Relaxed structures from a DFT study of CH2CHCHCCCH2 adsorbed on Al/Ir-terminated IrAl(110)

They can include metastable forms and reference structures, such as a clean host or a free molecule. Learned potentials proposed many of the starting structures, and made any amorphous part.

A slab (Al32C6H6Ir32), relaxed in rev-vdW-DF2 with the first 32 atoms held:
76
Lattice="10.4141 0 0 -3.4714 9.8185 0 0 0 22.5" pbc="T T F"
Ir 0.868 1.227 6
Al 3.471 1.227 6
Ir 6.075 1.227 6
Al 8.678 1.227 6
Al 0 3.682 6
Ir 2.603 3.682 6
Al 5.207 3.682 6
Ir 7.81 3.682 6
Ir -0.868 6.136 6
Al 1.736 6.136 6
Ir 4.339 6.136 6
Al 6.943 6.136 6
Al -1.736 8.591 6
Ir 0.868 8.591 6
Al 3.471 8.591 6
Ir 6.075 8.591 6
Al 0 0 8.126
Ir 2.603 0 8.126
Al 5.207 0 8.126
Ir 7.81 0 8.126
Ir -0.868 2.455 8.126
Al 1.736 2.455 8.126
Ir 4.339 2.455 8.126
Al 6.943 2.455 8.126
Al -1.736 4.909 8.126
Ir 0.868 4.909 8.126
Al 3.471 4.909 8.126
Ir 6.075 4.909 8.126
Ir -2.603 7.364 8.126
Al 0 7.364 8.126
Ir 2.603 7.364 8.126
Al 5.207 7.364 8.126
Al 3.494 1.243 10.238
Ir 6.119 1.186 10.231
Ir 0.849 1.28 10.203
Ir 2.593 3.69 10.198
Ir 7.848 3.658 10.239
Ir 4.326 6.127 10.189
Ir 0.865 8.588 10.2
Ir 6.073 8.588 10.236
Al 8.694 1.241 10.278
Al -0.005 3.711 10.314
Al 5.199 3.669 10.26
Al 1.714 6.131 10.254
Al 6.921 6.121 10.281
Ir -0.926 6.168 10.252
Al -1.725 8.609 10.278
Al 3.45 8.559 10.279
Al 0.127 0.086 12.295
Ir 2.649 0.074 12.251
Ir 4.331 2.447 12.276
Ir 6.038 4.886 12.278
Ir 0.874 4.959 12.296
Ir 2.55 7.316 12.286
Ir 7.841 0.002 12.366
Al 6.859 2.485 12.425
Al 5.089 7.253 12.406
Ir 7.774 7.394 12.423
Ir 9.477 2.445 12.509
Al 1.76 2.52 12.476
Al -1.741 4.931 12.479
Al -0.012 7.398 12.509
Al 1.739 9.806 12.51
Al 3.455 4.878 12.603
C 6.683 8.331 13.925
C 5.623 9.175 13.895
C 8.245 0.349 14.49
C 8.719 1.763 14.564
C -0.317 2.126 14.611
C -2.682 7.653 14.611
H 0.423 1.339 14.797
H 7.983 2.459 14.983
H -1.848 8.234 15.013
H -0.053 3.09 15.051
H 7.453 0.049 15.183
H 7.466 6.759 15.183

A slab (Al32C6H6Ir32), relaxed in rev-vdW-DF2 with the first 32 atoms held:
76
Lattice="10.4141 0 0 -3.4714 9.8185 0 0 0 22.5" pbc="T T F"
Ir 0.868 1.227 6
Al 3.471 1.227 6
Ir 6.075 1.227 6
Al 8.678 1.227 6
Al 0 3.682 6
Ir 2.603 3.682 6
Al 5.207 3.682 6
Ir 7.81 3.682 6
Ir -0.868 6.136 6
Al 1.736 6.136 6
Ir 4.339 6.136 6
Al 6.943 6.136 6
Al -1.736 8.591 6
Ir 0.868 8.591 6
Al 3.471 8.591 6
Ir 6.075 8.591 6
Al 0 0 8.126
Ir 2.603 0 8.126
Al 5.207 0 8.126
Ir 7.81 0 8.126
Ir -0.868 2.455 8.126
Al 1.736 2.455 8.126
Ir 4.339 2.455 8.126
Al 6.943 2.455 8.126
Al -1.736 4.909 8.126
Ir 0.868 4.909 8.126
Al 3.471 4.909 8.126
Ir 6.075 4.909 8.126
Ir -2.603 7.364 8.126
Al 0 7.364 8.126
Ir 2.603 7.364 8.126
Al 5.207 7.364 8.126
Al 3.482 1.235 10.245
Ir 6.103 1.19 10.218
Ir 0.848 1.255 10.212
Ir 2.6 3.685 10.198
Ir 7.838 3.669 10.197
Ir 4.332 6.133 10.19
Ir -0.907 6.167 10.232
Ir 0.872 8.589 10.202
Ir 6.109 8.575 10.238
Al 8.674 1.219 10.291
Al 0.013 3.713 10.277
Al 5.206 3.657 10.258
Al 1.729 6.139 10.258
Al 6.932 6.116 10.276
Al -1.723 8.602 10.307
Al 3.475 8.583 10.296
Ir 2.669 0.068 12.271
Ir 4.316 2.439 12.279
Ir 0.879 4.949 12.278
Ir 6.035 4.864 12.253
Ir 2.58 7.333 12.289
Al 0.137 0.012 12.414
Ir 7.842 0.064 12.385
Ir 9.471 2.458 12.372
Al 8.676 4.88 12.445
Al 5.136 7.343 12.383
Ir 7.778 7.31 12.424
Al 1.712 2.498 12.524
Al 6.869 2.469 12.525
Al -0.003 7.397 12.476
Al 5.256 0.002 12.566
Al 3.461 4.88 12.552
C 9.091 0.312 14.067
C 9.217 1.751 14.316
C 6.733 7.845 14.342
C -2.449 7.145 14.595
H 5.818 7.255 14.551
C 6.594 9.296 14.6
H 7.9 6.126 14.983
H -1.619 7.727 15.005
H -3.113 9.73 15.322
C 9.154 2.36 15.514
H -1.137 3.437 15.626
H 8.959 1.777 16.421

A slab (Al32C6H6Ir32), relaxed in rev-vdW-DF2 with the first 32 atoms held:
76
Lattice="10.4141 0 0 -3.4714 9.8185 0 0 0 22.5" pbc="T T F"
Ir 0.868 1.227 6
Al 3.471 1.227 6
Ir 6.075 1.227 6
Al 8.678 1.227 6
Al 0 3.682 6
Ir 2.603 3.682 6
Al 5.207 3.682 6
Ir 7.81 3.682 6
Ir -0.868 6.136 6
Al 1.736 6.136 6
Ir 4.339 6.136 6
Al 6.943 6.136 6
Al -1.736 8.591 6
Ir 0.868 8.591 6
Al 3.471 8.591 6
Ir 6.075 8.591 6
Al 0 0 8.126
Ir 2.603 0 8.126
Al 5.207 0 8.126
Ir 7.81 0 8.126
Ir -0.868 2.455 8.126
Al 1.736 2.455 8.126
Ir 4.339 2.455 8.126
Al 6.943 2.455 8.126
Al -1.736 4.909 8.126
Ir 0.868 4.909 8.126
Al 3.471 4.909 8.126
Ir 6.075 4.909 8.126
Ir -2.603 7.364 8.126
Al 0 7.364 8.126
Ir 2.603 7.364 8.126
Al 5.207 7.364 8.126
Al 3.471 1.223 10.241
Ir 0.848 1.252 10.206
Ir 2.582 3.692 10.195
Ir 7.831 3.651 10.234
Ir -0.856 6.125 10.195
Al 6.95 6.138 10.234
Ir 4.295 6.152 10.215
Ir 0.917 8.568 10.231
Ir 6.079 8.593 10.18
Ir 6.105 1.217 10.257
Al 8.693 1.229 10.302
Al -0.002 3.675 10.295
Al 5.198 3.683 10.26
Al 1.73 6.132 10.302
Al -1.725 8.594 10.261
Al 3.474 8.578 10.28
Ir 4.274 2.446 12.249
Ir 6.077 4.976 12.239
Ir 0.849 4.889 12.304
Ir -2.572 7.332 12.263
Ir 4.481 9.672 12.301
Ir -0.829 9.817 12.254
Ir -0.818 2.367 12.422
Al 3.483 4.885 12.444
Al -0.008 7.363 12.445
Ir 2.627 7.378 12.44
Al 1.717 2.426 12.544
Al 6.772 2.626 12.532
Al 8.678 4.887 12.468
Al 5.273 7.332 12.468
Al -3.368 9.759 12.476
Al 5.207 0.05 12.555
C 7.691 1.694 14.046
C 7.155 0.392 14.093
C 8.926 2.243 14.539
C 3.161 7.097 14.544
C 2.224 8.188 14.507
C 2.622 9.609 14.736
H 4.193 7.326 14.834
H 8.868 3.27 14.91
H 2.801 6.145 14.947
H 1.216 7.965 14.878
H 9.559 1.601 15.166
H 5.605 0.296 15.579
